Relaxed crystal structures

Cu2ZnSnTe2Se2 (C2), relaxed in HSE06:
{"group": "C2", "cell": {"a": 13.257, "b": 5.934, "c": 5.919, "beta": 116.16}, "sites": [["Cu", "4c", 0.25, 0, 0.2772], ["Zn", "2a", 0, 0.5188, 0], ["Sn", "2b", 0, 0.9816, 0.5], ["Te", "4c", 0.1369, 0.2563, 0.8932], ["Se", "4c", 0.1298, 0.7425, 0.3727]]}

TlCuZrTe3 (Cmcm), relaxed in HSE06:
{"group": "Cmcm", "cell": {"a": 4.111, "b": 15.525, "c": 10.832}, "sites": [["Tl", "4c", 0, 0.246, 0.25], ["Cu", "4c", 0, 0.5329, 0.25], ["Zr", "4a", 0, 0, 0], ["Te", "4c", 0, 0.9283, 0.25], ["Te", "8f", 0, 0.3714, 0.5522]]}
